Relaxed structures: P-62m Yb3Si5(10-10) on P63mc CdSe(10-10)

1 cell of Yb3Si5(10-10) on 1 of CdSe(10-10), with [0001] along [1-210]; the film is strained by +3.1% and +2.9% in the plane and −1.5% along its normal. The learned potential PET-MAD placed the film on the substrate, for up to three pairs of terminations. DFT then relaxed up to 6 Å on each side of the interface, with the rest of the substrate held and the rest of the film rigid, and the same atoms of each slab alone.

The interface (12 Cd, 12 Se, 10 Si and 6 Yb atoms), relaxed in r2SCAN+rVV10:
40
Lattice="4.3285 0 0 0 7.0487 0 0 0 46.08" pbc="T T F"
Se 2.163 4.154 6.943
Cd 2.167 6.536 7.78
Cd 0 3.524 8.291
Se 0.001 0.805 8.411
Se 4.328 4.354 10.845
Cd 0.001 7.003 10.93
Se 2.164 0.87 12.123
Cd 2.164 3.523 12.123
Se 2.164 4.394 14.622
Cd 2.164 7.047 14.622
Se 0 0.87 15.871
Cd 0 3.523 15.871
Se 0 4.394 18.37
Cd 0 7.047 18.37
Se 2.164 0.87 19.62
Cd 2.164 3.523 19.62
Se 2.164 4.394 22.119
Cd 2.164 7.047 22.119
Se 0 0.852 23.37
Cd 0 3.514 23.371
Cd 0.003 6.966 25.839
Se 0.004 4.296 25.892
Se 2.167 0.797 27.131
Cd 2.169 3.466 27.415
Si 0.008 3.938 29.273
Yb 2.173 6.143 29.332
Si 0.009 0.414 30.98
Yb 2.173 2.736 31.044
Si 0.009 5.073 31.264
Si 0.008 1.63 33.009
Yb 2.173 6.344 32.957
Si 0.009 4.059 33.414
Si 0.01 0.197 34.89
Yb 2.172 2.612 34.889
Si 0.006 3.813 36.798
Si 0.011 1.438 36.888
Yb 2.17 6.105 36.88
Si 0.002 0.225 38.906
Yb 2.173 2.604 38.893
Si 0.008 4.91 38.882

The strained slab of P-62m Yb3Si5(10-10) alone (10 Si and 6 Yb atoms), relaxed in r2SCAN+rVV10:
16
Lattice="4.3285 0 0 0 7.0487 0 0 0 23.04" pbc="T T F"
Si 0.008 3.945 6.758
Yb 2.172 5.973 6.899
Si 0.008 0.37 8.497
Yb 2.172 2.753 8.632
Si 0.008 5.021 8.78
Si 0.007 1.62 10.535
Yb 2.172 6.335 10.536
Si 0.007 4.012 10.888
Si 0.008 0.26 12.482
Yb 2.171 2.675 12.482
Si 0.005 3.876 14.39
Si 0.01 1.501 14.48
Yb 2.169 6.168 14.472
Si 0.001 0.288 16.499
Yb 2.171 2.667 16.485
Si 0.006 4.973 16.474

The interface (12 Cd, 12 Se, 10 Si and 6 Yb atoms), relaxed in r2SCAN+rVV10:
40
Lattice="4.3285 0 0 0 7.0487 0 0 0 46.08" pbc="T T F"
Se 2.163 4.154 6.842
Cd 2.167 6.536 7.679
Cd 0 3.524 8.191
Se 0.001 0.805 8.31
Se 4.328 4.354 10.745
Cd 0.001 7.003 10.83
Se 2.164 0.87 12.022
Cd 2.164 3.523 12.022
Se 2.164 4.394 14.521
Cd 2.164 7.047 14.521
Se 0 0.87 15.771
Cd 0 3.523 15.771
Se 0 4.394 18.27
Cd 0 7.047 18.27
Se 2.164 0.87 19.519
Cd 2.164 3.523 19.519
Se 2.164 4.394 22.018
Cd 2.164 7.047 22.018
Cd 4.325 3.524 23.235
Se 0.002 0.884 23.28
Se 0.197 4.499 25.672
Cd 0.111 0.098 25.804
Cd 2.373 3.732 26.997
Se 2.269 0.981 27.171
Yb 0.375 2.075 29.192
Si 2.584 4.47 29.453
Si 2.567 0.557 30.822
Si 2.544 2.933 31.173
Yb 0.41 5.398 31.194
Yb 0.407 1.869 33.042
Si 2.591 6.605 32.954
Si 2.575 4.253 33.093
Si 2.581 0.77 34.905
Yb 0.413 5.497 35.037
Si 2.579 3.122 35.096
Si 2.579 6.749 37.001
Si 2.576 4.372 37.12
Yb 0.415 2.009 37.169
Yb 0.416 5.647 38.931
Si 2.576 0.69 39.048

The strained slab of P-62m Yb3Si5(10-10) alone (10 Si and 6 Yb atoms), relaxed in r2SCAN+rVV10:
16
Lattice="4.3285 0 0 0 7.0487 0 0 0 23.04" pbc="T T F"
Si 2.587 4.496 6.637
Si 2.586 6.895 6.724
Yb 0.422 2.103 6.802
Yb 0.422 5.644 8.584
Si 2.587 3.3 8.656
Si 2.587 0.89 8.883
Yb 0.423 2.242 10.62
Si 2.586 4.625 10.593
Si 2.589 0.959 12.358
Si 2.587 3.311 12.549
Yb 0.421 5.686 12.49
Si 2.587 6.938 14.454
Yb 0.423 2.198 14.622
Si 2.584 4.561 14.572
Yb 0.424 5.836 16.384
Si 2.584 0.879 16.501
